Relaxed surfaces of V2Te3 (C2/m)

Miller indices refer to the conventional cell with roughly a = 14.2 Å, b = 3.9 Å, c = 9.2 Å, beta = 105.5°. A slab's termination, or an adsorbate's site, needn't be the most stable one. Unless it was free, the lattice is the bulk crystal's, which may come from another functional.

A (100) slab (12 Te and 8 V atoms, net moment 16 μB), relaxed in r2SCAN+rVV10:
20
Lattice="3.9296 0 0 0 9.176 0 0 0 26.7219" pbc="T T F"
Te 0 3.215 7.21
Te 0 6.844 7.939
V 1.965 4.86 8.067
Te 1.965 0.737 9.304
V 0 2.581 9.927
V 1.965 7.198 9.979
Te 1.965 4.471 10.585
Te 0 7.585 11.937
V 1.965 0.463 11.96
Te 0 2.174 12.598
Te 1.965 5.095 14.124
V 0 6.805 14.762
Te 1.965 8.859 14.785
Te 0 2.797 16.137
V 0 0.07 16.743
V 1.965 4.687 16.795
Te 0 6.532 17.418
V 0 2.409 18.655
Te 1.965 0.424 18.783
Te 1.965 4.053 19.512
